Relaxed surfaces of AlTi2Co9 (P4/mmm)

Miller indices refer to the conventional cell with roughly a = 3.6 Å, c = 10.8 Å. A slab's termination, or an adsorbate's site, needn't be the most stable one. Unless it was free, the lattice is the bulk crystal's, which may come from another functional.

A (113) slab (4 Al, 36 Co and 8 Ti atoms, net moment 40.7 μB), relaxed in RPBE:
48
Lattice="5.1668 0 0 2.5834 13.2314 0 0 0 21.043" pbc="T T F"
Al 5.167 11.722 7.128
Co 1.303 0.638 7.389
Co 3.864 0.638 7.389
Co 2.583 2.898 7.448
Ti 5.167 2.866 7.381
Ti 2.583 7.32 7.423
Co 2.583 11.717 7.388
Co 1.3 5.093 7.466
Co 3.866 5.094 7.466
Co 5.167 7.344 7.459
Co 3.917 9.559 7.471
Co 6.416 9.559 7.471
Co 5.167 1.375 9.41
Co 5.167 10.263 9.439
Co 3.892 12.355 9.362
Co 6.442 12.355 9.362
Ti 2.584 1.384 9.501
Co 1.279 3.593 9.459
Co 3.887 3.593 9.459
Co 2.583 5.829 9.497
Co 3.864 8.047 9.467
Co 6.47 8.047 9.467
Al 2.583 10.209 9.53
Ti 5.167 5.832 9.553
Ti 2.583 4.282 11.542
Al 5.167 8.688 11.513
Ti 2.583 13.064 11.49
Co 5.167 13.068 11.546
Co 1.279 2.072 11.584
Co 3.888 2.072 11.584
Co 5.167 4.291 11.633
Co 2.583 8.633 11.604
Co 3.887 10.849 11.576
Co 6.447 10.849 11.576
Co 1.308 6.542 11.681
Co 3.858 6.542 11.681
Co 1.3 0.572 13.577
Co 3.866 0.572 13.577
Co 2.584 2.767 13.595
Co 3.833 9.338 13.572
Co 6.5 9.338 13.572
Co 2.584 11.553 13.584
Ti 5.167 11.577 13.62
Ti 5.167 2.799 13.662
Co 1.303 5.027 13.654
Co 3.864 5.027 13.654
Co 5.167 7.18 13.655
Al 2.583 7.175 13.915

A (113) slab with H added as an adsorbate (4 Al, 36 Co, 1 H and 8 Ti atoms, net moment 40.3 μB), relaxed in RPBE with the first 24 atoms held:
49
Lattice="5.1668 0 0 2.5834 13.2314 0 0 0 21.043" pbc="T T F"
Al 5.167 11.722 5.878
Co 1.303 0.638 6.139
Co 3.864 0.638 6.139
Ti 5.167 2.866 6.131
Co 2.583 11.717 6.138
Co 2.583 2.898 6.198
Co 1.3 5.094 6.216
Co 3.866 5.094 6.216
Ti 2.583 7.32 6.173
Co 5.167 7.344 6.209
Co 3.917 9.559 6.221
Co 6.416 9.559 6.221
Co 3.892 12.355 8.112
Co 6.442 12.355 8.112
Co 5.167 1.375 8.16
Co 1.279 3.593 8.209
Co 3.887 3.593 8.209
Co 2.583 5.829 8.247
Co 3.864 8.047 8.217
Co 6.47 8.047 8.217
Co 5.167 10.263 8.189
Ti 2.583 1.384 8.251
Ti 5.167 5.832 8.303
Al 2.583 10.209 8.28
Ti 2.584 13.066 10.236
Co 1.28 2.067 10.336
Co 3.888 2.067 10.336
Ti 2.584 4.275 10.288
Al 5.167 8.687 10.281
Co 3.883 10.845 10.321
Co 6.451 10.845 10.32
Co 5.168 13.063 10.295
Co 5.167 4.282 10.387
Co 1.306 6.534 10.427
Co 3.862 6.534 10.426
Co 2.584 8.629 10.356
Co 1.305 0.565 12.327
Co 3.864 0.565 12.327
Co 2.585 2.757 12.345
Co 3.821 9.339 12.346
Co 6.515 9.339 12.346
Co 2.584 11.562 12.318
Ti 5.168 11.556 12.349
Ti 5.167 2.797 12.415
Co 1.314 5.02 12.401
Co 3.854 5.02 12.4
Co 5.168 7.132 12.41
Al 2.584 7.186 12.627
H 5.168 9.7 13.336

A (113) slab with H added as an adsorbate (4 Al, 36 Co, 1 H and 8 Ti atoms, net moment 40.5 μB), relaxed in RPBE with the first 24 atoms held:
49
Lattice="5.1668 0 0 2.5834 13.2314 0 0 0 21.043" pbc="T T F"
Al 5.167 11.722 5.878
Co 1.303 0.638 6.139
Co 3.864 0.638 6.139
Ti 5.167 2.866 6.131
Co 2.583 11.717 6.138
Co 2.583 2.898 6.198
Co 1.3 5.093 6.216
Co 3.866 5.094 6.216
Ti 2.583 7.32 6.173
Co 5.167 7.344 6.209
Co 3.917 9.559 6.221
Co 6.416 9.559 6.221
Co 3.892 12.355 8.112
Co 6.442 12.355 8.112
Co 5.167 1.375 8.16
Co 1.279 3.593 8.209
Co 3.887 3.593 8.209
Co 2.583 5.829 8.247
Co 3.864 8.047 8.217
Co 6.47 8.047 8.217
Co 5.167 10.263 8.189
Ti 2.584 1.384 8.251
Ti 5.167 5.832 8.303
Al 2.583 10.209 8.28
Ti 2.584 13.062 10.241
Co 1.281 2.067 10.335
Co 3.887 2.067 10.335
Ti 2.584 4.279 10.291
Al 5.167 8.682 10.269
Co 3.885 10.842 10.325
Co 6.449 10.842 10.324
Co 5.168 13.06 10.295
Co 5.167 4.282 10.382
Co 1.298 6.531 10.43
Co 3.869 6.531 10.429
Co 2.584 8.632 10.354
Co 1.303 0.567 12.326
Co 3.866 0.566 12.327
Co 2.585 2.764 12.344
Co 3.822 9.338 12.343
Co 6.513 9.337 12.342
Co 2.584 11.552 12.321
Ti 5.167 2.793 12.413
Co 1.3 5.024 12.397
Co 3.868 5.023 12.397
Co 5.168 7.179 12.445
Ti 5.168 11.571 12.353
Al 2.584 7.167 12.609
H 5.168 8.782 13.317

A (113) slab with H added as an adsorbate (4 Al, 36 Co, 1 H and 8 Ti atoms, net moment 40.2 μB), relaxed in RPBE with the first 24 atoms held:
49
Lattice="5.1668 0 0 2.5834 13.2314 0 0 0 21.043" pbc="T T F"
Al 5.167 11.722 5.878
Co 1.303 0.638 6.139
Co 3.864 0.638 6.139
Ti 5.167 2.866 6.131
Co 2.583 11.717 6.138
Co 2.583 2.898 6.198
Co 1.3 5.093 6.216
Co 3.866 5.094 6.216
Ti 2.583 7.32 6.173
Co 5.167 7.344 6.209
Co 3.917 9.559 6.221
Co 6.416 9.559 6.221
Co 3.892 12.355 8.112
Co 6.442 12.355 8.112
Co 5.167 1.375 8.16
Co 1.279 3.593 8.209
Co 3.887 3.593 8.209
Co 2.583 5.829 8.247
Co 3.864 8.047 8.217
Co 6.47 8.047 8.217
Co 5.167 10.263 8.189
Ti 2.584 1.384 8.251
Ti 5.167 5.832 8.303
Al 2.583 10.209 8.28
Ti 2.584 13.057 10.24
Co 1.28 2.067 10.338
Co 3.888 2.067 10.337
Ti 2.584 4.281 10.295
Co 2.584 8.624 10.349
Al 5.167 8.685 10.264
Co 3.886 10.845 10.323
Co 6.449 10.845 10.323
Co 5.168 13.069 10.306
Co 5.167 4.286 10.382
Co 1.306 6.537 10.436
Co 3.862 6.537 10.435
Co 1.307 0.568 12.339
Co 3.862 0.567 12.34
Co 2.584 2.76 12.336
Co 3.827 9.335 12.316
Co 6.507 9.335 12.316
Co 2.583 11.548 12.348
Ti 5.167 11.555 12.348
Ti 5.167 2.808 12.402
Co 1.306 5.028 12.404
Co 3.862 5.028 12.404
Co 5.167 7.179 12.407
Al 2.584 7.174 12.669
H 2.585 13.056 13.266

A (113) slab with N added as an adsorbate (4 Al, 36 Co, 1 N and 8 Ti atoms, net moment 38 μB), relaxed in RPBE with the first 24 atoms held:
49
Lattice="5.1668 0 0 2.5834 13.2314 0 0 0 21.043" pbc="T T F"
Al 5.167 11.722 5.878
Co 1.303 0.638 6.139
Co 3.864 0.638 6.139
Ti 5.167 2.866 6.131
Co 2.583 11.717 6.138
Co 2.583 2.898 6.198
Co 1.3 5.093 6.216
Co 3.866 5.094 6.216
Ti 2.583 7.32 6.173
Co 5.167 7.344 6.209
Co 3.917 9.559 6.221
Co 6.416 9.559 6.221
Co 3.892 12.355 8.112
Co 6.442 12.355 8.112
Co 5.167 1.375 8.16
Co 1.279 3.593 8.209
Co 3.887 3.593 8.209
Co 2.583 5.829 8.247
Co 3.864 8.047 8.217
Co 6.47 8.047 8.217
Co 5.167 10.263 8.189
Ti 2.584 1.384 8.251
Ti 5.167 5.832 8.303
Al 2.583 10.209 8.28
Co 1.272 2.073 10.337
Co 3.896 2.073 10.337
Ti 2.584 4.274 10.299
Co 2.584 8.632 10.34
Al 5.167 8.694 10.262
Co 3.882 10.847 10.317
Co 6.451 10.847 10.317
Ti 2.585 13.061 10.259
Co 5.168 13.069 10.322
Co 5.168 4.297 10.373
Co 1.311 6.546 10.434
Co 3.857 6.546 10.434
Co 2.585 2.775 12.333
Co 3.833 9.306 12.309
Co 6.5 9.306 12.309
Ti 5.166 11.48 12.306
Co 1.338 0.597 12.372
Co 3.833 0.595 12.372
Ti 5.168 2.864 12.379
Co 1.313 5.045 12.4
Co 3.855 5.044 12.4
Co 5.167 7.17 12.408
Co 2.582 11.476 12.38
Al 2.584 7.179 12.677
N 2.587 13.037 13.214

A (113) slab with N added as an adsorbate (4 Al, 36 Co, 1 N and 8 Ti atoms, net moment 38.4 μB), relaxed in RPBE with the first 24 atoms held:
49
Lattice="5.1668 0 0 2.5834 13.2314 0 0 0 21.043" pbc="T T F"
Al 5.167 11.722 5.878
Co 1.303 0.638 6.139
Co 3.864 0.638 6.139
Ti 5.167 2.866 6.131
Co 2.583 11.717 6.138
Co 2.583 2.898 6.198
Co 1.3 5.093 6.216
Co 3.866 5.094 6.216
Ti 2.583 7.32 6.173
Co 5.167 7.344 6.209
Co 3.917 9.559 6.221
Co 6.416 9.559 6.221
Co 3.892 12.355 8.112
Co 6.442 12.355 8.112
Co 5.167 1.375 8.16
Co 1.279 3.593 8.209
Co 3.887 3.593 8.209
Co 2.583 5.829 8.247
Co 3.864 8.047 8.217
Co 6.47 8.047 8.217
Co 5.167 10.263 8.189
Ti 2.584 1.384 8.251
Ti 5.167 5.832 8.303
Al 2.583 10.209 8.28
Al 5.203 8.674 10.242
Co 3.872 2.094 10.306
Ti 2.582 4.286 10.282
Co 3.937 10.838 10.306
Co 6.467 10.836 10.322
Ti 7.675 13.048 10.304
Co 5.095 13.065 10.318
Co 1.251 2.055 10.367
Co 5.16 4.299 10.372
Co 1.33 6.542 10.428
Co 3.87 6.549 10.43
Co 2.617 8.632 10.354
Co 3.585 0.785 12.325
Co 2.425 2.859 12.346
Co 3.965 9.245 12.312
Co 6.548 9.283 12.309
Ti 5.358 11.593 12.337
Co 1.085 0.52 12.399
Ti 5.05 2.895 12.381
Co 1.29 5.058 12.412
Co 3.828 5.062 12.4
Co 5.197 7.137 12.414
Co 2.768 11.289 12.362
Al 2.606 7.179 12.69
N 7.304 12.833 12.94
